Relaxed surfaces of HgSnAs2 (P-4m2)

Miller indices refer to the conventional cell with roughly a = 4.3 Å, c = 6.1 Å. A slab's termination, or an adsorbate's site, needn't be the most stable one. Unless it was free, the lattice is the bulk crystal's, which may come from another functional.

A (001) slab (12 As, 6 Hg and 6 Sn atoms), relaxed in r2SCAN+rVV10 with the first 14 atoms held:
24
Lattice="6.0327 0 0 0 6.0327 0 0 0 32.7969" pbc="T T F"
As 4.524 1.508 11.786
As 1.508 4.524 11.786
Hg 0 0 13.312
Hg 3.016 3.016 13.312
As 1.508 1.508 14.839
As 4.524 4.524 14.839
Sn 3.016 0 16.398
Sn 0 3.016 16.398
As 4.524 1.508 17.958
As 1.508 4.524 17.958
Hg 0 0 19.485
Hg 3.016 3.016 19.485
As 1.508 1.508 21.011
As 4.524 4.524 21.011
Hg 0 0 8.272
As 1.758 1.758 8.591
As 4.275 4.275 8.591
Sn 3.016 0 10.211
Sn 0 3.016 10.211
Sn 3.016 0 22.586
Sn 0 3.016 22.586
As 4.774 1.258 24.206
As 1.258 4.774 24.206
Hg 3.016 3.016 24.525

A (210) slab (28 As, 14 Hg and 14 Sn atoms), relaxed in r2SCAN+rVV10 with the first 20 atoms held:
56
Lattice="9.5385 0 0 0 12.3446 0 0 0 27.6338" pbc="T T F"
Sn 8.585 3.086 11.909
As 3.815 4.646 11.909
Sn 8.585 9.258 11.909
As 3.815 10.818 11.909
Hg 1.908 0 12.863
As 6.677 1.527 12.863
Hg 1.908 6.172 12.863
As 6.677 7.699 12.863
Sn 4.769 3.086 13.817
As 0 4.646 13.817
Sn 4.769 9.258 13.817
As 0 10.818 13.817
Hg 7.631 0 14.771
As 2.862 1.527 14.771
Hg 7.631 6.172 14.771
As 2.862 7.699 14.771
Sn 0.954 3.086 15.725
As 5.723 4.646 15.725
Sn 0.954 9.258 15.725
As 5.723 10.818 15.725
As 2.215 4.103 7.696
As 1.579 10.037 7.89
Sn 7.327 9.418 7.98
Hg 3.549 6.177 8.084
As 0.178 8.019 8.385
Sn 6.964 1.921 8.679
As 4.451 1.193 8.813
Hg 0.048 4.753 8.797
As 5.057 7.966 8.997
Hg 0.509 11.9 9.33
As 7.353 4.357 9.947
Sn 3.001 3.002 9.978
Sn 2.97 9.26 9.999
As 7.682 10.9 10.138
As 0.908 7.717 10.772
Hg 5.637 0.053 10.872
As 0.977 1.551 10.909
Hg 5.636 6.278 10.911
Hg 3.902 0.105 16.723
As 8.561 7.723 16.725
Hg 3.901 6.225 16.761
As 8.63 1.545 16.862
As 1.857 4.728 17.495
Sn 6.569 3.087 17.635
Sn 6.537 9.174 17.655
As 2.186 10.529 17.687
Hg 9.029 5.727 18.304
As 4.482 1.794 18.637
As 5.087 7.366 18.821
Hg 9.491 10.925 18.837
Sn 2.574 8.093 18.955
As 9.36 1.847 19.249
Hg 5.989 0.004 19.55
Sn 2.211 3.246 19.654
As 7.96 3.864 19.744
As 7.323 10.276 19.938

A (213) slab (16 As, 8 Hg and 8 Sn atoms), relaxed in r2SCAN+rVV10 with the first 12 atoms held:
32
Lattice="8.6308 0 0 2.1083 9.3025 0 0 0 25.4932" pbc="T T F"
Hg 4.414 4.868 10.998
Sn 8.729 4.868 10.998
As 6.56 6.338 11.337
As 2.268 6.332 11.359
Hg 2.306 1.433 12.397
Sn 6.621 1.433 12.397
As 4.452 2.903 12.736
As 8.791 2.898 12.758
Hg 2.306 7.302 13.796
Sn 6.621 7.302 13.796
As 4.452 8.771 14.134
As 8.791 8.766 14.157
As 2.024 5.913 7.556
Sn 1.979 2.139 7.689
Hg 6.235 4.28 7.99
As 8.946 4.315 8.394
As 3.605 4.254 8.493
Sn 2.105 8.135 9.51
As 2.132 0.431 9.829
As 6.719 0.745 9.759
Hg 6.637 8.686 10.029
Sn 4.542 3.847 15.21
Hg 9.063 3.554 15.351
As 6.822 5.229 15.447
As 2.393 5.322 15.577
Hg 6.709 0.913 16.381
Sn 2.429 0.581 16.562
As 4.514 2.103 17.179
As 8.923 1.898 17.293
Hg 5.715 6.549 17.269
Sn 1.998 7.314 17.309
As 4.277 8.106 18.533

A (211) slab (14 As, 7 Hg and 7 Sn atoms), relaxed in r2SCAN+rVV10 with the first 12 atoms held:
28
Lattice="7.5029 0 0 -2.6524 8.2131 0 0 0 25.6762" pbc="T T F"
As -1.256 4.065 10.795
As -2.609 8.187 10.785
Sn 3.751 3.323 11.246
Hg 2.425 7.43 11.246
As 3.822 1.066 12.617
As 2.469 5.189 12.608
Sn 1.326 0.325 13.068
Hg 0 4.431 13.068
As 0.043 2.19 14.43
As -1.256 6.281 14.44
Hg 5.078 1.432 14.891
Sn 3.751 5.539 14.891
As 6.52 0.84 7.049
As 4.843 6.79 7.026
Hg 3.265 4.976 7.894
Sn 4.215 0.718 8.225
As 2.545 2.711 8.906
As 1.135 6.532 8.994
Hg -0.318 2.149 9.283
Sn -1.451 6.357 9.399
As 3.672 3.244 16.167
As 2.545 7.405 16.299
Sn 1.186 2.493 16.808
Hg 0.061 6.508 16.889
Hg 5.484 3.88 17.799
Sn 4.471 6.953 18.211
As 1.615 0.392 18.262
As 0.338 4.35 18.433

A (210) slab (28 As, 14 Hg and 14 Sn atoms), relaxed in r2SCAN+rVV10:
56
Lattice="9.5385 0 0 0 12.3446 0 0 0 27.6338" pbc="T T F"
As 6.505 11.445 7.281
Sn 1.276 8.438 7.706
As 7.905 1.035 7.88
As 8.307 7.727 7.865
Hg 4.147 11.525 8.261
As 1.927 4.403 8.746
Hg 3.516 6.33 8.969
Sn 6.996 9.573 9.134
As 1.812 10.78 9.051
Hg 0.023 6.041 9.535
Sn 6.59 2.454 9.596
Hg 9.491 0.273 9.863
As 4.261 1.482 9.936
As 4.921 8.087 10.113
As 7.597 4.601 10.809
Sn 2.703 3.326 10.998
Sn 2.816 9.406 11.088
As 7.795 10.958 11.173
Hg 5.664 0.076 11.743
As 0.886 7.7 11.752
As 0.879 1.651 11.895
Hg 5.758 6.234 11.866
Sn 8.514 3.184 12.881
As 3.805 4.76 12.875
Sn 8.648 9.256 12.942
As 3.8 10.985 12.945
As 6.628 1.541 13.766
Hg 1.935 6.415 13.754
Hg 1.88 0.242 13.879
As 6.726 7.713 13.867
Sn 4.706 3.084 14.691
As 0.015 4.813 14.689
Sn 4.84 9.356 14.753
As 0.01 10.932 14.759
As 2.936 7.823 15.739
Hg 7.596 0.062 15.768
As 2.93 1.528 15.882
Hg 7.69 6.249 15.89
Sn 0.999 3.234 16.546
As 5.559 4.785 16.461
Sn 1.112 9.498 16.636
As 5.757 10.773 16.825
As 8.433 1.915 17.521
As 9.093 7.654 17.697
Hg 3.863 6.445 17.771
Sn 6.764 8.626 18.038
Hg 3.792 12.213 18.099
Sn 6.357 3.4 18.5
As 2.003 4.608 18.583
Hg 0.3 0.157 18.665
As 1.888 10.575 18.888
Hg 9.206 5.353 19.373
As 5.047 1.555 19.769
As 5.449 7.207 19.754
Sn 2.54 2.266 19.928
As 6.848 5.272 20.353

A (311) slab (16 As, 8 Hg and 8 Sn atoms), relaxed in r2SCAN+rVV10 with the first 12 atoms held:
32
Lattice="7.5029 0 0 -0.2271 11.359 0 0 0 24.4967" pbc="T T F"
As 1.169 6.46 10.442
Sn 6.177 5.655 10.768
As -0.184 10.53 11.094
Hg 4.851 9.709 11.426
As 6.247 3.207 11.759
Sn 3.751 2.403 12.085
As 4.894 7.278 12.411
Hg 2.425 6.456 12.744
As 3.595 11.314 13.077
Sn 1.099 10.51 13.403
As 2.469 4.026 13.729
Hg 0 3.204 14.062
As 7.198 9.862 7.226
As 6.504 0.739 7.694
Hg 5.651 7.911 7.854
As 5.365 5.407 8.279
Sn 4.202 0.44 8.814
Hg 2.983 5.214 9.119
As 3.541 9.29 9.059
Sn 0.983 8.975 9.429
As 2.627 2.419 9.673
Hg 0.066 1.629 10.03
As 1.041 8.024 14.342
Sn 6.047 7.194 14.793
As 0.152 0.764 15.11
Hg 4.963 11.093 15.441
Sn 4.211 3.586 15.632
As 6.417 4.849 15.958
Hg 2.844 8.373 16.059
As 5.207 8.763 16.726
Sn 2.039 0 16.888
As 4.066 1.626 17.23

A (312) slab (18 As, 9 Hg and 9 Sn atoms), relaxed in r2SCAN+rVV10 with the first 12 atoms held:
36
Lattice="8.6308 0 0 0.1975 10.5282 0 0 0 24.1813" pbc="T T F"
As 8.593 0.834 10.848
As 4.254 0.815 10.861
Sn 4.315 3.457 10.855
Hg 8.631 3.457 10.855
As 2.146 4.312 12.097
As 6.485 4.33 12.084
Sn 2.207 6.953 12.091
Hg 6.522 6.953 12.091
As 4.376 7.826 13.32
As 8.668 7.808 13.333
Hg 4.414 10.449 13.327
Sn 8.729 10.449 13.327
As 7.301 0.693 7.077
As 1.121 0.853 7.093
Hg 6.321 3 7.658
Sn 1.709 3.258 7.871
Sn 0.174 7.3 7.885
As 4.155 4.325 8.327
As 8.298 4.694 8.449
Hg 4.433 7.063 8.958
Hg 2.15 0.098 9.47
Sn 6.497 0.004 9.561
As 2.13 7.936 9.636
As 6.764 7.878 9.588
As 6.371 0.883 14.505
Sn 6.509 3.566 14.633
As 2.034 0.701 14.652
Hg 2.275 3.484 14.659
Hg 0.184 6.701 15.805
Sn 4.42 6.733 15.758
As 8.66 4.118 15.98
As 4.39 4.113 16.063
Hg 6.711 9.634 16.308
Sn 1.313 9.71 16.707
As 6.514 7.33 17.232
As 2.382 7.436 17.263
